Relaxed structures: P63/mmc SrIn2P2(10-10) on F-43m AlAs(110)

1 cell of SrIn2P2(10-10) on 3 of AlAs(110), with [1-210] along [1-10]; the film is strained by −2.4% and −4.9% in the plane and +2.4% along its normal. The learned potential PET-MAD placed the film on the substrate, for up to three pairs of terminations. DFT then relaxed up to 6 Å on each side of the interface, with the rest of the substrate held and the rest of the film rigid, and the same atoms of each slab alone.

The interface (27 Al, 27 As, 28 In, 28 P and 14 Sr atoms), relaxed in r2SCAN+rVV10:
124
Lattice="4.0073 0 0 0 17.0016 0 0 0 60.48" pbc="T T F"
As 2 4.08 7.765
As 2 9.747 7.765
As 2 15.415 7.765
Al 4.004 5.238 8.444
Al 4.004 10.905 8.444
Al 4.004 16.573 8.444
Al 2.004 2.849 9.887
Al 2.004 8.516 9.887
Al 2.004 14.183 9.887
As 4.007 1.425 10
As 4.007 7.093 10
As 4.007 12.76 10
As 2.005 4.222 11.964
Al 0.002 5.652 12.003
As 2.005 9.889 11.964
Al 0.002 11.32 12.003
As 2.005 15.556 11.964
Al 0.002 16.987 12.003
As 0 1.417 13.986
Al 2.004 2.834 13.986
As 0 7.084 13.986
Al 2.004 8.501 13.986
As 0 12.751 13.986
Al 2.004 14.168 13.986
Al 0 0 15.99
As 2.004 4.25 15.99
Al 0 5.667 15.99
As 2.004 9.918 15.99
Al 0 11.334 15.99
As 2.004 15.585 15.99
As 0 1.417 17.993
Al 2.004 2.834 17.993
As 0 7.084 17.993
Al 2.004 8.501 17.993
As 0 12.751 17.993
Al 2.004 14.168 17.993
As 2.003 4.225 20.024
Al 4.006 5.644 19.978
As 2.003 9.912 20.008
Al 4.006 11.332 19.983
As 2.003 15.564 20.019
Al 4.006 16.984 19.981
As 4.006 1.393 22.008
As 4.006 7.093 21.98
Al 2.002 8.512 22.024
As 4.006 12.808 21.958
Al 2.002 2.817 22.054
Al 2.002 14.254 22.124
Al 0 5.201 23.467
Al 4.005 10.997 23.51
Al 4.006 16.509 23.537
As 2.001 9.831 24.121
As 2.004 4.056 24.203
As 2.002 15.397 24.3
In 1.995 8.448 26.497
In 1.993 5.679 26.62
P 3.997 4.491 27.605
P 3.999 9.598 27.554
Sr 1.993 2.552 28.763
Sr 1.994 11.526 28.764
In 3.999 8.424 29.929
P 3.997 0.882 30.031
In 3.997 5.691 29.959
P 3.997 13.2 30.028
P 1.993 4.624 31.174
P 1.995 9.471 31.169
In 1.994 14.183 31.232
In 1.994 16.901 31.237
Sr 3.998 2.762 32.392
Sr 3.997 11.328 32.393
In 1.988 5.713 33.596
In 2 8.38 33.602
P 1.996 0.97 33.665
P 1.991 13.123 33.663
P 3.994 4.622 34.836
P 4.001 9.47 34.841
In 3.995 14.214 34.904
In 4 16.881 34.905
Sr 1.994 2.798 36.071
Sr 1.995 11.296 36.073
In 3.991 5.713 37.238
In 4.004 8.38 37.244
P 4 0.97 37.307
P 3.995 13.123 37.306
P 1.99 4.622 38.478
P 1.998 9.47 38.484
In 1.991 14.214 38.546
In 1.997 16.881 38.547
Sr 3.997 2.798 39.714
Sr 3.998 11.296 39.715
P 1.996 0.97 40.95
In 1.988 5.713 40.881
In 2 8.38 40.886
P 1.991 13.123 40.948
P 3.994 4.622 42.121
P 4.001 9.47 42.126
In 3.995 14.214 42.189
In 4 16.881 42.189
Sr 1.994 2.798 43.356
Sr 1.995 11.296 43.358
In 3.991 5.713 44.523
In 4.004 8.38 44.529
P 4 0.97 44.592
P 3.995 13.123 44.59
P 1.99 4.622 45.763
P 1.998 9.47 45.768
In 1.991 14.214 45.831
In 1.997 16.881 45.832
Sr 3.995 2.835 47.023
Sr 3.997 11.257 47.025
In 1.992 5.716 48.183
In 1.995 8.387 48.191
P 1.993 0.953 48.28
P 1.992 13.149 48.274
P 3.996 4.7 49.383
P 3.999 9.398 49.391
In 3.994 14.187 49.52
In 3.998 16.931 49.534
Sr 1.993 3.064 50.611
Sr 1.995 11.037 50.609
P 3.996 12.886 51.947
P 3.999 1.234 51.968
In 1.992 14.195 52.675
In 1.996 16.934 52.712

The strained slab of P63/mmc SrIn2P2(10-10) alone (28 In, 28 P and 14 Sr atoms), relaxed in r2SCAN+rVV10:
70
Lattice="4.0073 0 0 0 17.0016 0 0 0 40.32" pbc="T T F"
In 1.994 8.4 7.314
In 1.994 5.704 7.355
P 3.998 4.32 7.888
P 3.998 9.767 7.89
Sr 1.994 2.494 9.256
Sr 1.994 11.59 9.258
In 3.997 5.658 10.318
In 3.998 8.427 10.312
P 3.998 0.873 10.494
P 3.997 13.21 10.496
P 1.993 4.635 11.575
P 1.995 9.445 11.575
In 1.994 14.199 11.707
In 1.995 16.886 11.705
Sr 3.998 2.747 12.843
Sr 3.997 11.332 12.844
In 1.988 5.707 14.043
In 2.001 8.374 14.049
P 1.997 0.964 14.112
P 1.992 13.117 14.11
P 3.994 4.616 15.283
P 4.002 9.464 15.289
In 3.995 14.207 15.351
In 4.001 16.875 15.352
Sr 1.994 2.791 16.518
Sr 1.995 11.289 16.52
In 3.992 5.707 17.686
In 4.004 8.374 17.691
P 4 0.964 17.755
P 3.995 13.117 17.753
P 1.991 4.616 18.926
P 1.998 9.464 18.931
In 1.992 14.207 18.994
In 1.997 16.875 18.994
Sr 3.998 2.791 20.161
Sr 3.998 11.289 20.162
In 1.988 5.707 21.328
In 2.001 8.374 21.334
P 1.997 0.964 21.397
P 1.992 13.117 21.395
P 3.994 4.616 22.568
P 4.002 9.464 22.573
In 3.995 14.207 22.636
In 4.001 16.875 22.637
Sr 1.994 2.791 23.803
Sr 1.995 11.289 23.805
P 4 0.964 25.04
In 3.992 5.707 24.97
In 4.004 8.374 24.976
P 3.995 13.117 25.038
P 1.991 4.616 26.21
P 1.998 9.464 26.216
In 1.992 14.207 26.278
In 1.997 16.875 26.279
Sr 3.996 2.829 27.47
Sr 3.998 11.25 27.473
In 1.992 5.71 28.63
In 1.996 8.381 28.639
P 1.994 0.947 28.727
P 1.992 13.143 28.721
P 3.996 4.693 29.831
P 4 9.392 29.838
In 3.995 14.181 29.967
In 3.999 16.924 29.981
Sr 1.994 3.058 31.058
Sr 1.995 11.031 31.056
P 3.999 1.228 32.415
P 3.996 12.879 32.394
In 1.992 14.189 33.122
In 1.996 16.927 33.16
